Relaxed point defects in Pb4Zr3TiO12 (I4mm)

Each is one defect in a periodic cell, named by the atoms that it adds and removes. Nearby atoms may have rearranged, and its site needn't be the most stable one. Unless it was free, the lattice is the bulk crystal's, which may come from another functional.

One interstitial Sn atom (O48Pb16SnTi4Zr12, charge +2), loosely relaxed in r2SCAN:
81
Lattice="-8.1478 8.1478 0 8.1478 8.1478 0 0 8.1478 -8.5596" pbc="T T T"
Pb -1.856 14.27 -8.556
Pb 1.98 14.286 -8.537
Pb -1.969 22.392 -8.536
O -0.105 8.12 -8.308
Pb 2.263 18.385 -8.305
Pb -2.098 18.555 -8.331
O -4.156 16.303 -8.161
O 4.137 12.104 -8.086
O -0.148 12.176 -8.136
O -0.124 16.176 -8.078
O 4.136 16.32 -8.108
O -0.331 20.486 -8.067
O -4.021 12.039 -8.011
Zr -0.027 8.168 -6.388
Ti 3.893 12.059 -6.324
Ti -3.991 12.13 -6.213
Zr 0 12.178 -6.171
Zr -4.12 16.275 -6.178
O 2.059 11.946 -6.087
Zr -0.051 16.323 -6.105
Zr 4.121 16.281 -6.122
Zr -0.01 20.425 -6.101
O 0.141 6.159 -6.037
O 4.28 10.218 -5.958
O -4.182 14.148 -5.966
O 1.975 8.379 -5.912
O -4.079 10.216 -5.86
O -0.215 10.161 -5.856
O -6.075 12.075 -5.946
O 3.886 14.105 -5.936
O -0.283 18.343 -5.871
O -2.009 8.07 -5.753
O -2.135 12.305 -5.836
O 1.999 16.365 -5.83
O 5.928 12.328 -5.721
O 0.027 14.223 -5.722
O -2.092 16.133 -5.726
Pb -5.939 10.248 -4.294
Pb 6.044 10.255 -4.302
Sn 5.143 13.762 -4.341
Pb -5.695 14.034 -4.287
Pb -2.025 14.201 -4.294
Pb 1.936 10.1 -4.176
Pb -1.817 10.143 -4.147
Pb 1.821 14.526 -4.089
O -4.217 8.008 -3.866
O 3.879 8.034 -3.866
O -4.225 12.254 -3.875
O 0.005 4.089 -3.834
O 0.022 12.03 -3.796
O 3.915 12.203 -3.796
O 0.052 16.209 -3.76
Pb -0.501 6.585 -3.651
O 0.07 8.849 -3.37
Zr -3.987 8.107 -1.872
Zr 4.045 8.1 -1.87
Zr -4.092 12.179 -1.872
Ti -0.05 16.279 -1.932
Zr 0.006 3.937 -1.809
Zr 4.035 12.194 -1.755
Zr 0.015 12.259 -1.801
O 6.14 8.063 -1.705
O -0.067 1.892 -1.641
O -2.068 4.049 -1.581
O -6.186 8.107 -1.606
O -1.914 8.05 -1.62
O -4.095 10.138 -1.573
O -2.063 12.224 -1.585
O 0.035 14.303 -1.633
O 2.026 3.949 -1.459
O -4.164 6.078 -1.459
O 3.905 6.07 -1.511
Ti 0.049 8.476 -1.461
O 4.056 10.139 -1.499
O 0.067 6.08 -1.436
O 1.943 8.19 -1.393
O 2.011 12.145 -1.31
O -0.03 10.243 -1.122
Pb -6.075 10.014 -0.064
Pb -6.112 6.258 -0.001
Pb 6.102 10.094 -0.025

One interstitial Sn atom (O48Pb16SnTi4Zr12, charge +4), loosely relaxed in r2SCAN:
81
Lattice="-8.1478 8.1478 0 8.1478 8.1478 0 0 8.1478 -8.5596" pbc="T T T"
Pb 1.989 10.136 -8.555
Pb 1.999 14.305 -8.552
Pb -1.787 14.933 -8.557
Pb 6.363 17.653 -8.552
Pb -6.055 14.261 -8.538
Pb 2.099 18.328 -8.544
Pb -2.007 18.492 -8.482
Pb -1.938 22.236 -8.485
O -0.185 8.079 -8.068
O -3.776 16.241 -8.137
O -0.192 16.356 -8.067
O 4.332 16.386 -8.147
O -0.168 20.379 -8.095
O -0.143 12.214 -8.012
O 4.276 12.206 -8.011
O -4.134 12.209 -7.853
Sn -2.164 12.221 -7.901
Ti 4.152 12.214 -6.21
Zr 0.048 8.144 -6.058
Zr -4.004 16.261 -6.136
Zr 0.044 16.294 -6.061
Zr 4.142 16.325 -6.146
Zr -0.013 20.368 -6.09
O 2.228 12.269 -5.983
O 2.09 8.066 -5.926
O 4.132 10.23 -5.862
O -2.054 12.179 -5.876
Zr 0.258 12.219 -5.914
O 4.184 14.217 -5.873
O 2.084 16.297 -5.916
O 0.021 10.179 -5.768
O -4.07 10.268 -5.756
Ti -4.284 12.226 -5.806
O 6.065 12.199 -5.783
O -6.095 12.259 -5.82
O -3.995 14.169 -5.777
O -0.073 14.259 -5.782
O -0.076 6.105 -5.714
O -0.015 18.334 -5.702
O -2.006 8.219 -5.636
O -2.006 16.292 -5.6
Pb -2.021 10.235 -4.275
Pb -1.991 14.215 -4.266
Pb 6.109 14.18 -4.252
Pb 2.043 6.267 -4.158
Pb 2.311 10.114 -4.223
Pb 6.124 10.25 -4.239
Pb 2.334 14.315 -4.243
Pb 2.046 18.175 -4.161
O -4.091 12.222 -3.857
O 4.031 12.239 -3.884
O -0.102 4.076 -3.787
O -4.263 8.141 -3.848
O 3.865 8.143 -3.847
O 0.009 12.227 -3.844
O 0.271 8.143 -3.733
O 0.259 16.287 -3.726
Ti 0.127 8.229 -1.953
Zr 0.016 4.076 -1.852
Zr 4.1 8.134 -1.865
Zr -4.044 8.155 -1.87
Zr -4.089 12.224 -1.858
Zr 0.037 12.213 -1.863
Zr 4.023 12.224 -1.947
Ti 0.129 16.216 -1.95
O -1.92 8.129 -1.746
O 6.22 8.163 -1.745
O -4.244 6.117 -1.599
O 0.073 10.117 -1.609
O 3.885 10.181 -1.635
O -2.033 12.228 -1.578
O 0.056 14.322 -1.596
O 0.054 1.94 -1.529
O 3.985 6.104 -1.494
O 0.056 6.197 -1.53
O -4.134 10.187 -1.494
O -2.088 4.068 -1.413
O 2.018 4.061 -1.384
O 1.992 8.119 -1.435
O -6.15 8.175 -1.44
O 2.029 12.225 -1.368

One interstitial Sn atom (O48Pb16SnTi4Zr12), loosely relaxed in r2SCAN:
81
Lattice="-8.1478 8.1478 0 8.1478 8.1478 0 0 8.1478 -8.5596" pbc="T T T"
Pb -1.937 14.186 -8.549
Pb -1.854 18.243 -8.53
Pb 2.072 18.387 -8.482
Pb 1.829 10.126 -8.416
Pb -1.974 10.217 -8.425
Pb 2.189 14.325 -8.275
Pb -6.235 14.449 -8.314
Pb 6.157 14.584 -8.272
O -4.219 12.382 -8.154
O 0.184 7.961 -8.059
O -0.013 12.266 -8.131
O -4.129 16.001 -8.09
O 3.942 15.995 -8.103
O -0.095 16.123 -8.131
O 0.05 20.416 -8.107
O 4.085 12.441 -7.91
O 6.107 16.459 -6.669
O -2.157 11.996 -6.408
Ti -4.055 12.238 -6.411
Zr 0.03 12.227 -6.173
Zr 0.034 16.24 -6.155
Zr -0.007 8.105 -6.062
O 3.82 10.22 -6.053
Ti 4.067 12.12 -6.111
Zr -4.123 16.311 -6.094
Zr 4.127 16.32 -6.115
Zr 0.044 20.36 -6.109
O -4.303 10.275 -6.028
O 2.096 12.518 -5.991
O 2.043 15.946 -5.967
O 2.023 7.696 -5.932
O 0.25 10.165 -5.903
O 6.005 11.973 -5.851
O -6.056 12.4 -5.925
O -0.001 18.282 -5.923
O -0.359 6.069 -5.766
O -2.069 16.405 -5.796
O -3.902 14.084 -5.692
O -0.283 14.216 -5.691
O 4.278 14.229 -5.656
Pb 2.211 14.15 -4.254
Pb -1.867 18.339 -4.267
Pb -5.872 10.294 -4.169
Pb -5.788 14.074 -4.19
Pb 6.061 13.888 -4.132
Pb -2.016 14.562 -4.075
Pb 1.887 10.283 -4.028
Pb -2.144 11.482 -3.991
O 3.899 12.073 -3.895
O 0.046 3.914 -3.848
O 4.009 8.149 -3.839
O -4.242 8.417 -3.757
Sn -1.949 8.682 -3.773
O 0.311 12.061 -3.759
O -0.083 16.366 -3.697
O 0.252 8.307 -3.565
O -4.406 11.984 -3.54
Zr 4.078 12.197 -1.899
Ti -0.01 16.305 -1.899
Zr 0.038 4.077 -1.846
O -4.019 6.091 -1.765
Zr 4.115 8.131 -1.836
Zr -4.222 8.132 -1.679
Ti 0.212 8.097 -1.702
O -2.005 8.254 -1.711
Zr 0.066 12.302 -1.709
O 0.005 14.327 -1.672
O 4.08 6.082 -1.626
O -0.075 6.169 -1.649
O -2.007 11.973 -1.553
O 0 1.942 -1.478
O -2.027 4.037 -1.504
O -6.234 8.149 -1.549
O 2.037 8.122 -1.457
O 6.19 8.12 -1.477
O 2.069 12.017 -1.533
Zr -4.108 12.188 -1.504
O 0.081 10.064 -1.371
O 4.093 10.143 -1.37
O 2 3.988 -1.343
O -4.135 10.132 -1.176

One interstitial Sn atom (O48Pb16SnTi4Zr12, charge +1, atomic moments summing to 0.7 μB), loosely relaxed in r2SCAN:
81
Lattice="-8.1478 8.1478 0 8.1478 8.1478 0 0 8.1478 -8.5596" pbc="T T T"
Pb -1.892 18.258 -8.547
Pb 2.036 18.426 -8.471
Pb -1.966 10.233 -8.44
Pb 1.824 10.166 -8.447
Pb -6.224 14.414 -8.399
Pb 2.188 14.32 -8.326
Pb 6.07 14.547 -8.253
O 0.165 7.995 -8.103
O 0.004 12.19 -8.133
O -4.202 12.365 -8.108
O 3.981 16.028 -8.097
O -4.132 16.062 -8.118
O -0.053 16.164 -8.128
O 0.089 20.408 -8.122
O 4.061 12.394 -7.945
O -2.042 8.272 -6.451
Ti -4.076 12.271 -6.357
O -2.14 12.036 -6.237
Zr 0.025 12.227 -6.175
Zr 0.036 16.249 -6.153
Zr 0.031 8.104 -6.138
Ti 4.042 12.136 -6.15
Zr -4.117 16.323 -6.129
Zr 4.086 16.353 -6.118
Zr 0.039 20.369 -6.125
O 3.876 10.228 -6.019
O -4.301 10.289 -5.991
O 2.103 12.458 -5.955
O 2.046 7.75 -5.897
O 0.276 10.155 -5.889
O 6.018 12.029 -5.867
O -6.054 12.373 -5.896
O 2.033 15.974 -5.915
O 0.003 18.291 -5.893
O -0.286 6.077 -5.76
O -2.06 16.341 -5.783
O -3.935 14.116 -5.726
O -0.225 14.219 -5.705
O 4.246 14.203 -5.696
Pb 2.216 14.175 -4.272
Pb -1.894 18.325 -4.286
Pb -5.891 10.359 -4.188
Pb 6.021 13.744 -4.181
Pb -5.858 14.148 -4.208
Pb 1.868 10.279 -4.054
Pb -2.03 14.54 -4.139
Pb -2.151 11.295 -4.004
O 3.968 12.108 -3.873
O 0.019 3.939 -3.847
O 4.084 8.11 -3.831
O -4.178 8.336 -3.795
O 0.193 12.046 -3.796
Sn -1.882 8.498 -3.733
O -0.169 16.335 -3.693
O -4.369 12.059 -3.617
O 0.287 8.265 -3.537
Zr 4.069 12.2 -1.881
Ti -0.035 16.299 -1.892
Zr 0.022 4.087 -1.843
Zr 4.127 8.151 -1.828
O -4.058 6.095 -1.701
Zr -4.242 8.144 -1.709
Ti 0.239 8.108 -1.652
Zr 0.039 12.306 -1.735
O 0.062 14.327 -1.651
O 4.032 6.1 -1.562
O -0.005 6.17 -1.589
O -6.245 8.184 -1.593
O -1.992 8.19 -1.648
O 2.055 12.01 -1.558
Zr -4.108 12.212 -1.572
O -0.052 1.945 -1.488
O -2.033 4.076 -1.475
O -2.016 12.034 -1.54
O 2.003 3.96 -1.384
O 6.182 8.087 -1.445
O 2.059 8.163 -1.43
O 0.041 10.075 -1.391
O 4.147 10.158 -1.356
O -4.077 10.146 -1.283
Pb -1.981 6.121 -0.029

One interstitial Sn atom (O48Pb16SnTi4Zr12, charge +3, atomic moments summing to 0.8 μB), loosely relaxed in r2SCAN:
81
Lattice="-8.1478 8.1478 0 8.1478 8.1478 0 0 8.1478 -8.5596" pbc="T T T"
Pb 6.115 14.301 -8.553
Pb -1.877 14.244 -8.515
Pb 2.021 14.275 -8.523
Pb -6.19 14.371 -8.546
Pb 6.061 18.266 -8.537
Pb -2.127 18.467 -8.437
Pb 2.17 18.5 -8.333
O -0.06 8.072 -8.241
O -4.087 16.41 -8.175
O 4.122 11.992 -8.113
O -0.136 12.199 -8.122
O -0.084 16.28 -8.112
O 4.128 16.382 -8.13
O -0.182 20.464 -8.082
O -4.028 11.98 -7.974
Ti 3.892 12.038 -6.355
Zr -0.044 8.157 -6.306
Ti -4.009 12.145 -6.17
Zr -4.095 16.288 -6.184
Zr 4.063 16.34 -6.165
O 2.061 11.871 -6.095
Zr 0.009 12.188 -6.147
O 3.847 14.094 -6.101
Zr -0.046 16.337 -6.13
Zr -0.043 20.434 -6.116
O 1.999 8.43 -5.957
O -4.205 14.164 -5.981
O -0.275 10.154 -5.865
O 4.31 10.231 -5.897
O -6.077 12.033 -5.944
O 0.209 6.164 -5.825
O -2.063 7.944 -5.787
O -4.01 10.212 -5.752
O -2.139 12.304 -5.809
O 0.034 14.244 -5.775
O 1.995 16.405 -5.764
O -0.244 18.365 -5.8
O 5.94 12.399 -5.729
O -2.074 16.15 -5.742
Sn 5.026 13.927 -4.467
Pb -6.086 10.344 -4.277
Pb 6.056 10.298 -4.272
Pb -5.732 14.113 -4.267
Pb -2.042 14.223 -4.299
Pb 1.939 10.043 -4.187
Pb -1.863 10.179 -4.168
Pb 1.737 14.53 -4.029
O 3.885 8.043 -3.875
O -4.233 12.316 -3.882
O 4.036 15.786 -3.868
O 0.074 4.053 -3.79
O -0.006 12.07 -3.832
O 3.916 12.369 -3.783
O 0.015 16.214 -3.737
Pb -0.656 6.433 -3.572
O 0.1 8.552 -3.53
Zr 4.037 8.133 -1.871
Zr -4.091 12.181 -1.887
Ti -0.063 16.279 -1.909
Zr -3.991 8.076 -1.834
Zr 4.056 12.222 -1.757
Zr -0.002 12.263 -1.832
Zr 0.034 3.918 -1.746
O 6.147 8.058 -1.657
O -4.027 10.122 -1.693
O -0.035 1.885 -1.594
O -2.043 4.093 -1.56
O -1.907 8.02 -1.635
O -6.158 8.077 -1.628
O 4.096 10.17 -1.556
O -2.058 12.246 -1.554
O 0.046 14.312 -1.639
O 3.962 6.086 -1.464
Ti 0.077 8.409 -1.511
O 2.051 3.971 -1.434
O 0.094 6.115 -1.435
O 1.964 8.194 -1.437
O -0.039 10.209 -1.353
O -4.09 6.073 -1.324
O 2.017 12.183 -1.34
Pb -6.082 9.985 -0.023
